Relaxed structures from a DFT study of an adatom of Mo on free-standing monolayer 2H-MoS2

They can include metastable forms and reference structures, such as a clean host or a free molecule. Learned potentials proposed many of the starting structures, and made any amorphous part.

A slab (Mo37S72, charge +1, net moment 5 μB), relaxed in r2SCAN+rVV10:
109
Lattice="19.0338 0 0 -9.5169 16.4837 0 0 0 19" pbc="T T F"
S 0.003 1.833 7.113
S 3.176 1.834 7.078
S 6.347 1.832 7.068
S 9.518 1.832 7.071
S 12.689 1.835 7.082
S 15.861 1.834 7.116
S -1.586 4.571 7.095
S 1.59 4.58 7.08
S 4.761 4.58 7.07
S 7.932 4.579 7.067
S 11.103 4.579 7.073
S 14.272 4.579 7.084
S -3.173 7.321 7.08
S 0 7.321 7.078
S 3.173 7.328 7.07
S 6.346 7.326 7.067
S 9.517 7.325 7.069
S 12.689 7.326 7.073
S -4.759 10.072 7.072
S -1.586 10.071 7.073
S 1.587 10.073 7.072
S 4.758 10.072 7.07
S 7.931 10.07 7.071
S 11.103 10.071 7.071
S -6.349 12.821 7.076
S -3.173 12.82 7.072
S 0.002 12.821 7.072
S 3.177 12.823 7.077
S 6.346 12.817 7.079
S 9.516 12.816 7.079
S -7.938 15.571 7.091
S -4.762 15.57 7.075
S -1.585 15.568 7.07
S 1.592 15.571 7.077
S 4.767 15.573 7.094
S 7.932 15.566 7.113
Mo 3.175 0.002 8.639
Mo 6.346 0.001 8.627
Mo 9.516 0.001 8.629
Mo 12.688 0.002 8.642
Mo 4.767 2.749 8.629
Mo 7.932 2.748 8.625
Mo 11.096 2.749 8.632
Mo 1.61 2.76 8.643
Mo 14.254 2.76 8.648
Mo 0.003 5.496 8.642
Mo 3.179 5.5 8.63
Mo 6.348 5.496 8.625
Mo 9.515 5.495 8.626
Mo 12.684 5.5 8.634
Mo 15.859 5.496 8.644
Mo -1.586 8.241 8.633
Mo 1.588 8.242 8.63
Mo 4.76 8.241 8.626
Mo 7.931 8.239 8.626
Mo 11.102 8.24 8.627
Mo 14.273 8.242 8.631
Mo -3.173 10.989 8.628
Mo 0 10.989 8.628
Mo 3.173 10.988 8.629
Mo 6.343 10.981 8.63
Mo 9.519 10.98 8.63
Mo 12.688 10.987 8.629
Mo -4.759 13.736 8.629
Mo -1.586 13.737 8.627
Mo 1.587 13.737 8.631
Mo 4.76 13.733 8.641
Mo 7.931 13.71 8.644
Mo 11.103 13.733 8.639
Mo -1.584 2.757 8.665
Mo -9.507 16.479 8.662
Mo 6.338 16.479 8.664
S 3.197 1.836 10.192
S 6.352 1.832 10.183
S 9.51 1.832 10.185
S 12.667 1.835 10.197
S 15.834 1.848 10.228
S 0.035 1.85 10.225
S -1.585 4.597 10.207
S 1.603 4.596 10.194
S 4.768 4.583 10.184
S 7.931 4.58 10.182
S 11.094 4.583 10.187
S 14.26 4.596 10.198
S -3.175 7.334 10.192
S 0.003 7.333 10.19
S 3.177 7.331 10.185
S 6.346 7.325 10.182
S 9.515 7.325 10.183
S 12.684 7.331 10.188
S -4.759 10.074 10.185
S -1.586 10.075 10.186
S 1.586 10.074 10.185
S 4.757 10.067 10.185
S 7.931 10.063 10.185
S 11.105 10.067 10.185
S -6.34 12.815 10.188
S -3.171 12.82 10.184
S -0.001 12.82 10.185
S 3.168 12.815 10.189
S 6.338 12.798 10.194
S 9.525 12.798 10.193
S 7.932 15.531 10.225
S -7.913 15.558 10.204
S -4.751 15.566 10.187
S -1.587 15.568 10.183
S 1.579 15.567 10.189
S 4.744 15.558 10.205
Mo 17.467 0.908 11.933

A slab (Mo37S72, charge +1, net moment 5 μB), relaxed in HSE06:
109
Lattice="18.902 0 0 -9.451 16.3696 0 0 0 19" pbc="T T F"
S 3.15 1.818 7.124
S 6.3 1.82 7.103
S 9.452 1.82 7.095
S 12.605 1.821 7.103
S 15.754 1.818 7.124
S -1.577 4.539 7.113
S 1.579 4.538 7.113
S 4.727 4.544 7.102
S 7.877 4.546 7.094
S 11.026 4.547 7.094
S 14.176 4.544 7.102
S -3.151 7.273 7.095
S 0 7.269 7.098
S 3.152 7.273 7.095
S 6.303 7.274 7.094
S 9.451 7.274 7.093
S 12.6 7.274 7.094
S -4.728 10.004 7.095
S -1.576 10.003 7.093
S 1.577 10.003 7.093
S 4.728 10.003 7.095
S 7.879 10.004 7.102
S 11.023 10.004 7.102
S -6.308 12.734 7.114
S -3.155 12.735 7.099
S 0.001 12.733 7.093
S 3.156 12.735 7.099
S 6.309 12.734 7.113
S 9.452 12.732 7.124
S -4.731 15.466 7.114
S -1.576 15.462 7.096
S 1.577 15.462 7.096
S 4.733 15.466 7.114
S 0.001 1.801 7.168
S -7.89 15.468 7.169
S 7.891 15.468 7.169
Mo 9.452 0.001 8.643
Mo 7.879 2.73 8.645
Mo 11.025 2.73 8.645
Mo 6.305 5.457 8.645
Mo 9.452 5.456 8.642
Mo 12.599 5.458 8.645
Mo -4.726 8.184 8.642
Mo -1.576 8.185 8.642
Mo 1.577 8.185 8.642
Mo 4.727 8.184 8.642
Mo 7.877 8.181 8.644
Mo 11.026 8.181 8.645
Mo -3.15 10.912 8.643
Mo 0 10.913 8.64
Mo 3.151 10.912 8.643
Mo -1.574 13.642 8.643
Mo 1.575 13.642 8.644
Mo 0 -0.001 8.731
Mo 3.168 0.007 8.683
Mo 6.308 0.001 8.652
Mo 12.596 0.001 8.652
Mo 15.736 0.007 8.683
Mo 1.592 2.739 8.682
Mo 4.734 2.732 8.661
Mo 14.171 2.733 8.661
Mo 17.313 2.74 8.681
Mo -3.154 5.461 8.651
Mo 0.001 5.457 8.656
Mo 3.156 5.461 8.651
Mo 6.299 10.906 8.651
Mo 9.451 10.904 8.66
Mo 12.603 10.906 8.651
Mo -4.724 13.64 8.657
Mo 4.725 13.641 8.657
Mo 7.874 13.622 8.682
Mo 11.029 13.622 8.682
S 3.174 1.832 10.223
S 6.316 1.821 10.2
S 9.452 1.819 10.192
S 12.589 1.822 10.2
S 15.73 1.833 10.222
S 7.88 4.549 10.192
S 11.023 4.549 10.192
S -1.586 4.574 10.21
S 1.587 4.574 10.211
S 4.736 4.558 10.2
S 14.167 4.558 10.2
S -3.153 7.283 10.193
S 0 7.284 10.194
S 3.153 7.283 10.193
S 6.302 7.274 10.192
S 9.451 7.271 10.192
S 12.601 7.275 10.192
S -4.72 9.997 10.193
S -1.573 10.004 10.189
S 1.574 10.004 10.189
S 4.72 9.997 10.193
S 7.871 9.989 10.2
S 11.031 9.989 10.2
S -6.282 12.708 10.211
S -3.142 12.727 10.195
S 0.001 12.73 10.19
S 3.144 12.727 10.195
S 6.283 12.708 10.211
S 9.451 12.705 10.222
S -4.696 15.456 10.211
S -1.566 15.458 10.194
S 1.568 15.458 10.194
S 4.697 15.456 10.211
S 0.001 1.898 10.258
S -7.807 15.42 10.26
S 7.808 15.419 10.26
Mo -0.001 0.002 11.907

A slab (Mo37S72, charge +1, net moment 5 μB), relaxed in HSE06:
109
Lattice="18.902 0 0 -9.451 16.3696 0 0 0 19" pbc="T T F"
S 0.006 1.822 7.018
S 3.151 1.823 6.999
S 6.302 1.82 6.988
S 9.452 1.82 6.988
S 12.602 1.823 6.999
S 15.747 1.822 7.018
S -1.574 4.544 7.002
S 1.58 4.545 6.999
S 4.727 4.547 6.99
S 7.877 4.548 6.986
S 11.026 4.547 6.99
S 14.173 4.545 6.999
S -3.151 7.271 6.991
S 0.002 7.271 6.991
S 3.153 7.275 6.988
S 6.302 7.275 6.986
S 9.451 7.275 6.986
S 12.601 7.274 6.988
S -4.726 10.003 6.987
S -1.574 10.002 6.986
S 1.577 10.003 6.987
S 4.727 10.002 6.988
S 7.877 10.002 6.99
S 11.026 10.002 6.988
S -6.304 12.733 6.991
S -3.151 12.733 6.986
S 0.002 12.733 6.986
S 3.155 12.733 6.991
S 6.305 12.729 6.999
S 9.448 12.729 6.999
S -7.877 15.461 7.002
S -4.727 15.463 6.992
S -1.574 15.462 6.987
S 1.579 15.463 6.992
S 4.728 15.461 7.002
S 7.876 15.454 7.018
Mo 3.153 0.001 8.547
Mo 6.303 0.001 8.537
Mo 9.451 0.001 8.537
Mo 12.6 0.001 8.547
Mo 4.732 2.73 8.542
Mo 7.877 2.729 8.536
Mo 11.021 2.73 8.542
Mo -3.152 5.457 8.547
Mo 0.003 5.458 8.546
Mo 3.156 5.46 8.541
Mo 6.303 5.457 8.536
Mo 9.45 5.457 8.536
Mo 12.598 5.46 8.542
Mo -4.726 8.185 8.537
Mo -1.574 8.184 8.537
Mo 1.578 8.185 8.537
Mo 4.727 8.184 8.536
Mo 7.877 8.183 8.536
Mo 11.026 8.184 8.536
Mo -6.3 10.911 8.537
Mo -3.15 10.913 8.534
Mo 0.001 10.913 8.533
Mo 3.152 10.911 8.537
Mo 6.3 10.907 8.541
Mo 9.453 10.907 8.542
Mo -7.875 13.639 8.547
Mo -4.725 13.641 8.537
Mo -1.574 13.641 8.534
Mo 1.576 13.641 8.537
Mo 4.726 13.639 8.546
Mo -1.574 2.736 8.557
Mo 1.591 2.737 8.557
Mo 14.163 2.736 8.557
Mo 7.877 13.624 8.557
Mo -9.443 16.365 8.557
Mo 6.294 16.365 8.557
S 0.01 1.825 10.11
S 3.17 1.82 10.096
S 6.307 1.819 10.086
S 9.446 1.819 10.086
S 12.584 1.82 10.096
S 15.743 1.824 10.11
S 7.876 4.548 10.084
S -1.574 4.561 10.097
S 1.587 4.562 10.096
S 4.733 4.551 10.088
S 11.02 4.551 10.088
S 14.167 4.562 10.096
S -3.151 7.282 10.087
S 0.002 7.282 10.087
S 3.154 7.28 10.086
S 6.302 7.275 10.084
S 9.451 7.274 10.084
S 12.599 7.28 10.086
S -4.724 10.004 10.083
S -1.574 10.005 10.082
S 1.575 10.004 10.083
S 4.723 9.998 10.086
S 7.876 9.995 10.088
S 11.03 9.998 10.086
S -6.295 12.727 10.087
S -3.148 12.731 10.082
S -0.001 12.731 10.082
S 3.146 12.727 10.087
S 6.293 12.715 10.096
S 9.46 12.715 10.096
S 7.876 15.448 10.11
S -7.863 15.453 10.097
S -4.718 15.458 10.087
S -1.574 15.459 10.083
S 1.569 15.458 10.087
S 4.714 15.453 10.097
Mo 17.333 0.902 12.014

A slab (Mo37S72, net moment 4 μB), relaxed in HSE06:
109
Lattice="18.902 0 0 -9.451 16.3696 0 0 0 19" pbc="T T F"
S 9.443 1.823 7.246
S 12.597 1.821 7.247
S 11.019 4.553 7.248
S 14.176 4.55 7.243
S -3.149 7.276 7.244
S 0.006 7.272 7.249
S -1.574 10.002 7.244
S -0.003 12.731 7.243
S -1.585 15.463 7.248
S 1.571 15.462 7.247
S 0.007 1.803 7.285
S 3.145 1.807 7.281
S 6.292 1.82 7.259
S 15.752 1.819 7.261
S -1.57 4.541 7.254
S 1.579 4.541 7.263
S 4.726 4.547 7.265
S 7.87 4.553 7.258
S 3.157 7.275 7.263
S 6.308 7.286 7.28
S 9.442 7.287 7.274
S 12.598 7.281 7.252
S -4.733 10.008 7.26
S 1.583 10.002 7.254
S 4.743 10.006 7.285
S 7.891 10.019 7.327
S 11.011 10.02 7.302
S -6.322 12.737 7.303
S -3.157 12.732 7.252
S 3.15 12.731 7.261
S 6.31 12.73 7.334
S -7.882 15.439 7.328
S -4.74 15.462 7.275
S 4.724 15.461 7.268
S 7.882 15.454 7.334
S 9.422 12.749 7.41
Mo 3.155 0 8.845
Mo 6.301 0.001 8.807
Mo 9.445 0.003 8.793
Mo 12.589 0.007 8.802
Mo 15.725 0.024 8.827
Mo -1.577 2.733 8.814
Mo 1.576 2.735 8.824
Mo 4.725 2.73 8.815
Mo 7.873 2.73 8.801
Mo 11.02 2.732 8.792
Mo 14.17 2.738 8.796
Mo -3.15 5.458 8.793
Mo 0.001 5.458 8.802
Mo 3.15 5.457 8.811
Mo 6.299 5.456 8.815
Mo 9.45 5.456 8.807
Mo 12.602 5.456 8.793
Mo -4.719 8.181 8.798
Mo -1.572 8.183 8.792
Mo 1.575 8.183 8.803
Mo 4.72 8.181 8.824
Mo 7.878 8.18 8.845
Mo 11.035 8.174 8.818
Mo -6.287 10.905 8.837
Mo -3.144 10.909 8.798
Mo -0.001 10.912 8.793
Mo 3.145 10.913 8.815
Mo -4.711 13.639 8.819
Mo -1.575 13.641 8.793
Mo 1.563 13.642 8.797
Mo 4.691 13.652 8.827
Mo 0.016 0.014 8.862
Mo 6.297 10.892 8.862
Mo 9.471 10.89 8.905
Mo -7.846 13.636 8.906
Mo 7.833 13.666 8.895
S 9.45 1.82 10.342
S 12.59 1.83 10.343
S 11.03 4.545 10.344
S -1.579 4.558 10.35
S 14.175 4.555 10.341
S -3.144 7.273 10.342
S -0.004 7.277 10.347
S -1.57 9.999 10.342
S -0.007 12.73 10.342
S -1.571 15.459 10.344
S 1.56 15.464 10.343
S 3.157 1.833 10.374
S 6.306 1.82 10.355
S 0.001 1.854 10.381
S 15.732 1.852 10.36
S 4.724 4.548 10.361
S 7.878 4.542 10.354
S 1.573 4.56 10.361
S 3.139 7.271 10.361
S 6.292 7.262 10.374
S 9.463 7.257 10.371
S 12.618 7.261 10.35
S 11.074 9.95 10.397
S -4.699 9.988 10.359
S 1.564 10.001 10.35
S 4.696 9.985 10.381
S 7.867 9.977 10.418
S -6.23 12.717 10.397
S -3.13 12.725 10.351
S 3.112 12.732 10.361
S 6.205 12.714 10.436
S -7.858 15.481 10.418
S -4.704 15.459 10.371
S 4.693 15.479 10.364
S 7.843 15.553 10.436
S 9.754 12.557 10.674
Mo 8.011 13.565 11.757

A slab (Mo37S72, net moment 6 μB), relaxed in HSE06:
109
Lattice="18.902 0 0 -9.451 16.3696 0 0 0 19" pbc="T T F"
S 3.151 1.818 7.042
S 6.301 1.818 7.035
S 9.452 1.819 7.035
S 12.602 1.818 7.042
S -1.575 4.543 7.041
S 1.575 4.546 7.038
S 4.726 4.547 7.036
S 7.876 4.547 7.035
S 11.027 4.547 7.036
S 14.177 4.546 7.038
S -3.15 7.275 7.036
S 0.001 7.275 7.036
S 3.151 7.276 7.038
S 6.302 7.276 7.042
S 9.451 7.275 7.042
S 12.601 7.276 7.038
S -4.729 10.005 7.04
S -1.575 10.004 7.036
S 1.579 10.006 7.041
S -3.151 12.732 7.038
S 0.001 12.732 7.038
S -4.726 15.46 7.042
S -1.575 15.46 7.036
S 1.576 15.46 7.042
S 0.002 1.812 7.05
S 15.75 1.812 7.05
S 4.732 10.005 7.051
S 7.876 10.001 7.055
S 11.02 10.005 7.05
S -6.305 12.736 7.05
S 3.156 12.736 7.051
S 6.307 12.735 7.081
S 9.445 12.735 7.081
S -7.874 15.461 7.055
S 4.724 15.461 7.055
S 7.876 15.452 7.081
Mo 0.018 0.005 8.608
Mo 3.157 0.003 8.595
Mo 6.304 0.001 8.585
Mo 9.449 0.001 8.585
Mo 12.596 0.003 8.595
Mo 15.735 0.005 8.608
Mo -1.575 2.729 8.596
Mo 1.578 2.732 8.59
Mo 4.728 2.73 8.585
Mo 7.876 2.728 8.582
Mo 11.024 2.73 8.585
Mo 14.175 2.732 8.59
Mo -3.15 5.457 8.585
Mo 0 5.457 8.585
Mo 3.151 5.456 8.584
Mo 6.3 5.453 8.585
Mo 9.452 5.453 8.585
Mo 12.602 5.456 8.584
Mo -4.724 8.184 8.585
Mo -1.575 8.185 8.583
Mo 1.575 8.184 8.585
Mo 4.723 8.18 8.591
Mo 7.876 8.177 8.595
Mo 11.029 8.18 8.59
Mo -6.299 10.912 8.596
Mo -3.149 10.912 8.585
Mo 0 10.912 8.585
Mo 3.15 10.912 8.596
Mo 6.305 10.895 8.609
Mo 9.447 10.895 8.608
Mo -4.72 13.641 8.59
Mo -1.575 13.641 8.584
Mo 1.571 13.641 8.591
Mo 7.876 13.641 8.633
Mo -7.862 13.653 8.608
Mo 4.713 13.653 8.609
S 0.007 1.834 10.145
S 3.157 1.826 10.137
S 6.303 1.82 10.131
S 9.449 1.82 10.131
S 12.595 1.826 10.137
S 15.746 1.834 10.146
S 4.726 4.547 10.132
S 7.876 4.544 10.131
S 11.026 4.547 10.132
S -1.575 4.553 10.135
S 1.577 4.552 10.134
S 14.176 4.552 10.134
S -3.149 7.276 10.132
S -0.001 7.276 10.132
S 3.147 7.272 10.134
S 6.298 7.265 10.137
S 9.455 7.265 10.137
S 12.606 7.272 10.134
S -4.72 10 10.135
S -1.575 10.002 10.132
S 1.57 10 10.136
S 4.716 9.99 10.146
S 11.037 9.99 10.145
S -6.284 12.729 10.145
S -3.145 12.73 10.134
S -0.004 12.73 10.134
S 3.134 12.729 10.146
S -4.715 15.462 10.137
S -1.575 15.46 10.132
S 1.566 15.462 10.137
S 7.876 9.979 10.157
S 6.266 12.712 10.194
S 9.487 12.711 10.194
S -7.854 15.472 10.157
S 4.705 15.472 10.157
S 7.876 15.5 10.194
Mo 7.877 13.641 11.965

A slab (Mo37S72, net moment 4 μB), relaxed in HSE06:
109
Lattice="18.902 0 0 -9.451 16.3696 0 0 0 19" pbc="T T F"
S 3.157 1.822 7.246
S 6.312 1.824 7.244
S 1.578 4.551 7.241
S 4.735 4.555 7.246
S -3.153 7.273 7.247
S 0.001 7.277 7.243
S -1.573 10.004 7.243
S -3.144 12.732 7.242
S -4.718 15.464 7.246
S -1.563 15.464 7.247
S 0.002 1.82 7.261
S 9.462 1.821 7.257
S 12.61 1.808 7.28
S 15.747 1.803 7.285
S -1.578 4.542 7.252
S 11.029 4.548 7.262
S 14.175 4.542 7.261
S 7.884 4.554 7.256
S 3.156 7.283 7.251
S 6.312 7.289 7.273
S 9.446 7.287 7.278
S 12.597 7.276 7.26
S -4.731 10.004 7.252
S 1.586 10.01 7.26
S 4.743 10.022 7.302
S 7.863 10.021 7.327
S 11.011 10.007 7.284
S -6.298 12.733 7.261
S 0.01 12.733 7.252
S 3.175 12.738 7.304
S 9.444 12.732 7.335
S 4.735 15.44 7.329
S -7.872 15.462 7.268
S 1.593 15.462 7.275
S 7.872 15.454 7.335
S 6.332 12.75 7.411
Mo 0.029 0.026 8.828
Mo 3.166 0.009 8.801
Mo 6.31 0.004 8.791
Mo 9.454 0.003 8.806
Mo 12.599 0.001 8.846
Mo -1.571 2.734 8.814
Mo 1.584 2.74 8.795
Mo 4.734 2.733 8.791
Mo 7.881 2.731 8.799
Mo 11.029 2.731 8.813
Mo 14.178 2.737 8.823
Mo -3.149 5.459 8.8
Mo 0.002 5.459 8.791
Mo 3.152 5.458 8.791
Mo 6.305 5.457 8.805
Mo 9.455 5.457 8.812
Mo 12.605 5.458 8.808
Mo -4.722 8.184 8.8
Mo -1.575 8.185 8.791
Mo 1.572 8.183 8.797
Mo 4.719 8.175 8.818
Mo 7.876 8.181 8.843
Mo 11.034 8.182 8.821
Mo -6.293 10.914 8.813
Mo -3.147 10.913 8.792
Mo -0.003 10.911 8.798
Mo 3.139 10.906 8.838
Mo -4.711 13.643 8.796
Mo -1.573 13.642 8.793
Mo 1.564 13.64 8.82
Mo -7.839 13.653 8.827
Mo 15.738 0.015 8.864
Mo 6.284 10.891 8.906
Mo 9.457 10.893 8.862
Mo 4.699 13.637 8.907
Mo 7.919 13.667 8.897
S 3.164 1.832 10.342
S 6.305 1.821 10.34
S 4.725 4.546 10.342
S -1.569 4.56 10.348
S 1.58 4.556 10.34
S -3.144 7.279 10.345
S -0.004 7.274 10.34
S 3.137 7.262 10.349
S -4.711 10.002 10.348
S -1.578 10 10.341
S -3.14 12.731 10.341
S -4.707 15.465 10.342
S -1.577 15.46 10.343
S 9.448 1.822 10.353
S 12.597 1.836 10.374
S 0.022 1.854 10.36
S 15.753 1.856 10.381
S 7.877 4.543 10.352
S 11.03 4.55 10.358
S 14.181 4.562 10.359
S 6.292 7.258 10.369
S 9.463 7.263 10.372
S 12.616 7.272 10.358
S 1.551 9.989 10.359
S 4.681 9.951 10.398
S 7.888 9.977 10.418
S 11.059 9.986 10.379
S -6.259 12.733 10.359
S -0.018 12.726 10.351
S 3.083 12.718 10.399
S 9.55 12.714 10.436
S -7.84 15.481 10.364
S 1.556 15.461 10.371
S 4.71 15.483 10.42
S 7.911 15.555 10.438
S 6.003 12.558 10.675
Mo 7.746 13.566 11.759

A slab (Mo37S72, charge +2, net moment 4 μB), relaxed in HSE06:
109
Lattice="18.902 0 0 -9.451 16.3696 0 0 0 19" pbc="T T F"
S 6.299 1.824 7.13
S 9.45 1.822 7.116
S 12.601 1.823 7.128
S 4.727 4.546 7.137
S 14.174 4.547 7.131
S 7.875 4.55 7.12
S 11.024 4.551 7.117
S -3.151 7.27 7.126
S 0.003 7.257 7.137
S 3.154 7.269 7.133
S 6.304 7.276 7.126
S 9.45 7.278 7.122
S 12.598 7.277 7.121
S -4.729 10.003 7.124
S -1.574 9.997 7.122
S 1.581 9.998 7.125
S 4.733 10.004 7.131
S 7.88 10.006 7.139
S 11.021 10.006 7.135
S -6.312 12.733 7.147
S -3.156 12.733 7.125
S 0.004 12.73 7.119
S 3.164 12.734 7.132
S -4.73 15.467 7.142
S -1.575 15.462 7.119
S 1.578 15.462 7.12
S 4.734 15.468 7.148
S 0.003 1.815 7.202
S 3.151 1.824 7.158
S 15.749 1.823 7.15
S -1.579 4.531 7.157
S 1.582 4.527 7.163
S 6.32 12.736 7.159
S 9.449 12.733 7.167
S -7.879 15.46 7.186
S 7.882 15.459 7.196
Mo 3.171 0.012 8.713
Mo 6.31 0.002 8.678
Mo 9.452 0.002 8.666
Mo 12.593 0.005 8.68
Mo 15.733 0.024 8.716
Mo 1.605 2.724 8.736
Mo 4.738 2.733 8.696
Mo 7.88 2.732 8.67
Mo 11.021 2.733 8.668
Mo 14.162 2.736 8.691
Mo 17.291 2.725 8.726
Mo 0.001 5.447 8.701
Mo 3.159 5.459 8.693
Mo 6.307 5.458 8.677
Mo 9.451 5.458 8.668
Mo 12.595 5.46 8.671
Mo 15.743 5.46 8.686
Mo -1.575 8.181 8.675
Mo 1.578 8.181 8.679
Mo 4.73 8.183 8.678
Mo 7.878 8.181 8.678
Mo 11.025 8.182 8.675
Mo 14.175 8.183 8.672
Mo -6.298 10.906 8.684
Mo -3.149 10.91 8.67
Mo 0.002 10.91 8.668
Mo 3.154 10.911 8.677
Mo 6.302 10.906 8.692
Mo 9.453 10.903 8.701
Mo -4.724 13.64 8.685
Mo -1.572 13.641 8.667
Mo 1.577 13.642 8.67
Mo 4.73 13.643 8.694
Mo 7.883 13.625 8.735
Mo 11.029 13.624 8.722
Mo -9.447 16.365 8.729
S 6.325 1.82 10.23
S 9.452 1.82 10.217
S 12.577 1.825 10.228
S 7.884 4.548 10.221
S 11.02 4.55 10.218
S -1.596 4.572 10.248
S 4.745 4.559 10.238
S 14.157 4.562 10.231
S -3.156 7.285 10.226
S 0 7.282 10.232
S 3.156 7.284 10.232
S 6.305 7.274 10.227
S 9.453 7.269 10.223
S 12.6 7.275 10.221
S -4.717 9.996 10.223
S -1.572 10.004 10.218
S 1.574 10.004 10.222
S 4.72 9.996 10.231
S 7.873 9.985 10.24
S 11.036 9.985 10.235
S -6.276 12.707 10.243
S -3.139 12.727 10.221
S 0.001 12.73 10.216
S 3.142 12.729 10.227
S -4.69 15.455 10.238
S -1.563 15.458 10.218
S 1.565 15.459 10.22
S 4.692 15.463 10.241
S 3.196 1.825 10.266
S 15.704 1.837 10.264
S -0.012 1.851 10.285
S 1.593 4.572 10.253
S 6.282 12.707 10.252
S 9.46 12.697 10.267
S -7.815 15.437 10.28
S 7.82 15.453 10.29
Mo 18.848 0.081 11.884

A slab (Mo37S72, charge -1, net moment 3 μB), relaxed in r2SCAN+rVV10:
109
Lattice="19.0338 0 0 -9.5169 16.4837 0 0 0 19" pbc="T T F"
S -0.006 1.815 7.342
S 3.168 1.832 7.322
S 6.344 1.84 7.31
S 9.519 1.839 7.313
S 12.693 1.831 7.327
S 15.865 1.815 7.345
S -1.587 4.565 7.326
S 1.584 4.576 7.318
S 4.76 4.587 7.319
S 7.931 4.591 7.323
S 11.101 4.586 7.323
S 14.277 4.575 7.322
S -3.174 7.319 7.313
S 0 7.319 7.312
S 3.176 7.329 7.321
S 6.353 7.343 7.343
S 9.509 7.343 7.344
S 12.685 7.328 7.323
S -4.765 10.069 7.314
S -1.586 10.065 7.302
S 1.592 10.07 7.314
S -6.349 12.816 7.324
S -3.171 12.816 7.298
S -0.001 12.816 7.299
S 3.176 12.817 7.327
S -7.929 15.569 7.34
S -4.763 15.572 7.312
S -1.585 15.572 7.302
S 1.591 15.572 7.316
S 4.757 15.568 7.346
S 4.776 10.086 7.354
S 7.93 10.093 7.392
S 11.084 10.086 7.354
S 6.374 12.834 7.438
S 9.486 12.834 7.435
S 7.929 15.532 7.42
Mo 3.181 0.005 8.884
Mo 6.348 0.003 8.861
Mo 9.513 0.003 8.863
Mo 12.68 0.004 8.889
Mo -1.586 2.745 8.896
Mo 1.587 2.753 8.88
Mo 4.76 2.752 8.871
Mo 7.93 2.752 8.869
Mo 11.101 2.752 8.875
Mo 14.274 2.753 8.885
Mo -3.171 5.494 8.875
Mo -0.002 5.494 8.874
Mo 3.169 5.495 8.874
Mo 6.343 5.498 8.882
Mo 9.518 5.498 8.884
Mo 12.692 5.495 8.877
Mo -4.753 8.239 8.871
Mo -1.587 8.238 8.864
Mo 1.58 8.239 8.87
Mo 4.748 8.239 8.892
Mo 7.93 8.244 8.919
Mo 11.112 8.239 8.893
Mo -6.333 10.986 8.889
Mo -3.168 10.985 8.858
Mo -0.005 10.985 8.859
Mo 3.16 10.986 8.89
Mo 9.522 10.972 8.95
Mo -4.743 13.734 8.862
Mo -1.587 13.735 8.852
Mo 1.57 13.734 8.865
Mo -7.889 13.759 8.902
Mo 4.715 13.756 8.908
Mo -9.48 16.477 8.908
Mo 6.309 16.478 8.913
Mo 6.337 10.971 8.951
Mo 7.931 13.737 8.997
S 0.013 1.842 10.448
S 3.181 1.84 10.432
S 6.347 1.831 10.421
S 9.513 1.831 10.423
S 12.68 1.84 10.437
S -1.586 4.585 10.437
S 1.584 4.584 10.432
S 4.755 4.578 10.43
S 7.93 4.576 10.433
S 11.105 4.579 10.433
S 14.277 4.585 10.436
S -3.167 7.327 10.426
S -0.006 7.327 10.425
S 3.156 7.319 10.434
S 12.704 7.321 10.436
S -4.74 10.069 10.428
S -1.587 10.071 10.416
S 1.566 10.068 10.428
S -6.295 12.822 10.438
S -3.16 12.817 10.413
S -0.014 12.816 10.414
S 3.12 12.819 10.442
S -4.741 15.567 10.422
S -1.587 15.564 10.413
S 1.567 15.566 10.426
S 15.85 1.844 10.452
S 6.333 7.317 10.452
S 9.528 7.317 10.453
S 4.719 10.047 10.464
S 11.141 10.05 10.464
S 7.93 10.058 10.505
S -7.897 15.578 10.469
S 4.726 15.577 10.472
S 7.932 15.639 10.607
S 6.124 12.75 10.672
S 9.731 12.755 10.668
Mo 7.928 13.642 11.702
